Relaxed structures: Pnnm FeSe2(101) on Pm-3m BaSnO3(100)

1 cell of FeSe2(101) on 2 of BaSnO3(100), with [10-1] along [011]; the film is strained by +1.5% and −2.1% in the plane and +0.4% along its normal. The learned potential PET-MAD placed the film on the substrate, for up to three pairs of terminations. DFT then relaxed up to 6 Å on each side of the interface, with the rest of the substrate held and the rest of the film rigid, and the same atoms of each slab alone.

The interface (10 Ba, 16 Fe, 30 O, 32 Se and 10 Sn atoms), relaxed in r2SCAN+rVV10:
98
Lattice="4.1233 4.1233 0 -4.1233 4.1233 0 0 0 56" pbc="T T F"
O 2.059 2.06 6.854
O 2.059 6.183 6.854
Ba -4.122 4.122 6.978
Ba 0.001 4.122 6.978
O 0 2.06 8.914
O -2.061 4.122 8.914
O 2.062 4.122 8.914
Sn -2.063 6.183 8.893
O 0 6.183 8.914
Sn 2.061 6.183 8.893
O -2.063 2.062 10.963
O 2.061 2.062 10.963
Ba -0.003 4.12 10.992
Ba 4.121 4.12 10.992
Sn -2.062 2.062 13.027
O 0 2.062 13.027
Sn 2.062 2.062 13.027
O -2.062 4.123 13.027
O 2.062 4.123 13.027
O 0 6.185 13.027
Ba 0 0 15.088
O -2.062 2.062 15.088
O 2.062 2.062 15.088
Ba 0 4.123 15.088
Sn -2.062 2.062 17.15
O 0 2.062 17.15
Sn 2.062 2.062 17.15
O -2.062 4.123 17.15
O 2.062 4.123 17.15
O 0 6.185 17.15
Ba 0 0 19.212
O -2.062 2.062 19.212
O 2.062 2.062 19.212
Ba 0 4.123 19.212
O -2.084 4.128 21.222
O 0.004 6.163 21.223
Sn -2.067 2.075 21.266
O 0.004 2.089 21.325
O 2.089 4.128 21.325
Sn -2.049 6.179 21.266
O -2.151 2.183 23.329
O -1.941 6.096 23.329
Ba 0.012 4.11 23.356
Ba 4.109 4.135 23.356
O 0.028 1.953 25.227
O 1.953 4.151 25.227
Sn -2.058 2.09 25.352
Sn -2.034 6.189 25.352
O -1.805 4.145 25.619
O 0.022 6.441 25.617
Se -1.358 1.67 27.97
Se 1.667 2.768 27.97
Fe -0.409 3.652 28.592
Fe 3.649 3.717 28.593
Se -2.498 4.657 29.059
Se 0.531 5.752 29.059
Se 0.078 3.122 30.749
Se 3.118 4.205 30.749
Fe 1.019 1.028 31.349
Fe 1.025 5.146 31.349
Se -2.138 3.08 31.963
Se -1.047 6.112 31.963
Se 0.467 1.552 33.589
Se 1.548 4.595 33.59
Fe -1.608 2.516 34.21
Fe 2.513 2.518 34.209
Se -0.641 4.562 34.831
Se 0.438 7.604 34.83
Se -1.094 1.953 36.459
Se 1.948 3.033 36.458
Fe -0.127 3.997 37.08
Fe 3.994 3.999 37.078
Se -2.204 4.961 37.699
Se 0.84 6.043 37.701
Se 0.387 3.434 39.329
Se 3.429 4.514 39.328
Fe 1.352 1.357 39.948
Fe 1.354 5.478 39.95
Se -1.802 3.401 40.571
Se -0.723 6.442 40.569
Se 0.787 1.872 42.198
Se 1.868 4.915 42.199
Fe -1.288 2.836 42.819
Fe 2.833 2.838 42.818
Se -3.365 3.8 43.438
Se -0.321 4.882 43.44
Se -0.758 2.272 45.062
Se 2.271 3.367 45.061
Fe -3.92 4.324 45.684
Fe 0.2 4.327 45.685
Se -1.878 5.273 46.251
Se 1.15 6.37 46.254
Se -0.442 0.655 47.999
Se 0.652 3.682 47.999
Fe -2.426 5.7 48.372
Fe 1.575 5.82 48.374
Se -1.564 3.663 49.107
Se -0.464 6.685 49.109

The strained slab of Pnnm FeSe2(101) alone (16 Fe and 32 Se atoms), relaxed in r2SCAN+rVV10:
48
Lattice="4.1233 4.1233 0 -4.1233 4.1233 0 0 0 34.56" pbc="T T F"
Se -1.235 1.772 6.699
Se 1.769 2.892 6.699
Fe -0.288 3.724 7.413
Fe 3.721 3.838 7.413
Se -2.391 4.755 7.793
Se 0.629 5.859 7.793
Se 0.165 3.19 9.533
Se 3.187 4.291 9.533
Fe 1.091 1.101 10.116
Fe 1.097 5.217 10.116
Se -2.067 3.154 10.728
Se -0.973 6.183 10.728
Se 0.537 1.621 12.354
Se 1.618 4.664 12.355
Fe -1.539 2.584 12.976
Fe 2.583 2.587 12.975
Se -0.571 4.63 13.597
Se 0.507 7.672 13.595
Se -1.025 2.022 15.225
Se 2.018 3.102 15.224
Fe -0.058 4.066 15.846
Fe 4.064 4.068 15.844
Se -2.135 5.03 16.465
Se 0.91 6.112 16.467
Se 0.457 3.503 18.095
Se 3.499 4.583 18.094
Fe 1.422 1.425 18.714
Fe 1.423 5.547 18.715
Se -1.733 3.469 19.336
Se -0.654 6.511 19.335
Se 0.857 1.941 20.963
Se 1.938 4.984 20.964
Fe -1.219 2.905 21.585
Fe 2.903 2.907 21.584
Se -3.296 3.869 22.204
Se -0.252 4.95 22.206
Se -0.689 2.341 23.828
Se 2.341 3.436 23.827
Fe -3.851 4.393 24.45
Fe 0.27 4.395 24.451
Se -1.809 5.342 25.017
Se 1.219 6.439 25.019
Se -0.373 0.724 26.765
Se 0.722 3.751 26.764
Fe -2.357 5.769 27.137
Fe 1.644 5.888 27.14
Se -1.494 3.732 27.873
Se -0.395 6.754 27.875

The interface (10 Ba, 16 Fe, 30 O, 32 Se and 10 Sn atoms), relaxed in r2SCAN+rVV10:
98
Lattice="4.1233 4.1233 0 -4.1233 4.1233 0 0 0 56" pbc="T T F"
O -0.001 2.059 6.744
O -2.059 4.122 6.744
O 2.064 4.122 6.744
O -0.001 6.182 6.744
Sn 2.06 2.06 6.762
Sn 2.06 6.184 6.762
Ba -0.002 4.12 8.735
Ba -0.002 8.243 8.735
O -2.062 6.184 8.789
O 2.062 6.184 8.789
O 0.001 2.061 10.845
O -2.059 4.122 10.845
O 2.064 4.122 10.845
O 0.001 6.184 10.845
Sn -2.061 6.183 10.85
Sn 2.062 6.183 10.85
Ba 0 0 12.905
O -2.062 2.062 12.905
O 2.062 2.062 12.905
Ba 0 4.123 12.905
Sn -2.062 2.062 14.967
O 0 2.062 14.967
Sn 2.062 2.062 14.967
O -2.062 4.123 14.967
O 2.062 4.123 14.967
O 0 6.185 14.967
Ba 0 0 17.028
O -2.062 2.062 17.028
O 2.062 2.062 17.028
Ba 0 4.123 17.028
Sn -2.062 2.062 19.09
O 0 2.062 19.09
Sn 2.062 2.062 19.09
O -2.062 4.123 19.09
O 2.062 4.123 19.09
O 0 6.185 19.09
Ba 0 0.004 21.128
O -2.07 2.077 21.149
Ba -0.001 4.129 21.134
O -2.052 6.185 21.148
Sn -2.062 2.072 23.227
O -0.001 2.053 23.172
Sn 2.058 2.072 23.223
O -2.054 4.135 23.214
O 2.038 4.136 23.179
O 0.001 6.198 23.211
Ba 4.087 4.123 25.117
Ba -0.009 4.108 25.157
O -2.01 2.071 25.272
O 2.05 2.123 25.262
Se -2.865 4.856 28.095
Se 0.121 5.984 28.084
Fe 2.196 2.691 28.768
Fe -2.037 2.792 28.758
Se 0.094 3.708 29.166
Se 3.111 4.82 29.171
Se -2.563 3.261 30.894
Se -1.469 6.293 30.901
Fe -0.539 4.199 31.487
Fe 3.59 4.193 31.489
Se 0.427 2.129 32.099
Se 1.52 5.16 32.098
Se -1.091 4.722 33.725
Se -0.01 7.765 33.726
Fe 0.957 1.562 34.347
Fe 0.955 5.688 34.345
Se -1.12 2.527 34.966
Se 1.924 3.608 34.968
Se -2.652 5.123 36.596
Se 0.39 6.203 36.595
Fe -1.687 3.046 37.215
Fe 2.438 3.044 37.216
Se -0.718 0.966 37.837
Se 0.361 4.008 37.836
Se -2.252 3.561 39.465
Se -1.171 6.604 39.465
Fe -0.204 0.401 40.086
Fe -0.206 4.527 40.085
Se 0.763 2.447 40.707
Se 1.842 5.489 40.705
Se -3.813 3.962 42.335
Se -0.771 5.042 42.334
Fe 1.277 1.883 42.956
Fe 1.275 6.008 42.954
Se -0.8 2.847 43.575
Se 2.244 3.929 43.577
Se -2.317 5.442 45.199
Se 0.713 6.537 45.198
Fe -1.355 3.371 45.821
Fe 2.766 3.373 45.822
Se -0.408 1.294 46.39
Se 0.687 4.32 46.388
Se -2.001 3.825 48.135
Se -0.906 6.852 48.135
Fe 0.016 0.743 48.51
Fe 0.139 4.747 48.508
Se 1.001 2.71 49.244
Se 2.101 5.732 49.245
